Relaxed crystal structures

NdAu6Si2 (P4/mmm), relaxed in r2SCAN:
{"group": "P4/mmm", "cell": {"a": 4.345, "c": 8.768}, "sites": [["Nd", "1a", 0, 0, 0], ["Au", "1b", 0, 0, 0.5], ["Au", "1d", 0.5, 0.5, 0.5], ["Au", "4i", 0, 0.5, 0.2746], ["Si", "2h", 0.5, 0.5, 0.134]]}

LaAu3Si2 (Cmcm), relaxed in r2SCAN:
{"group": "Cmcm", "cell": {"a": 4.398, "b": 23.947, "c": 4.396}, "sites": [["La", "4c", 0, 0.1441, 0.25], ["Au", "4c", 0, 0.5433, 0.25], ["Au", "4c", 0, 0.9569, 0.25], ["Au", "4c", 0, 0.7502, 0.25], ["Si", "4c", 0, 0.4064, 0.25], ["Si", "4c", 0, 0.3071, 0.25]]}

Y3Au7Si4 (Immm), relaxed in r2SCAN:
{"group": "Immm", "cell": {"a": 4.324, "b": 9.384, "c": 12.844}, "sites": [["Y", "2a", 0, 0, 0], ["Y", "4i", 0, 0, 0.3133], ["Au", "2d", 0.5, 0, 0.5], ["Au", "4h", 0, 0.2245, 0.5], ["Au", "8l", 0, 0.261, 0.1497], ["Si", "8l", 0, 0.3751, 0.334]]}

SmAu2Si2 (I4/mmm), relaxed in r2SCAN:
{"group": "I4/mmm", "cell": {"a": 4.28, "c": 10.207}, "sites": [["Sm", "2a", 0, 0, 0], ["Au", "4d", 0, 0.5, 0.25], ["Si", "4e", 0, 0, 0.3866]]}
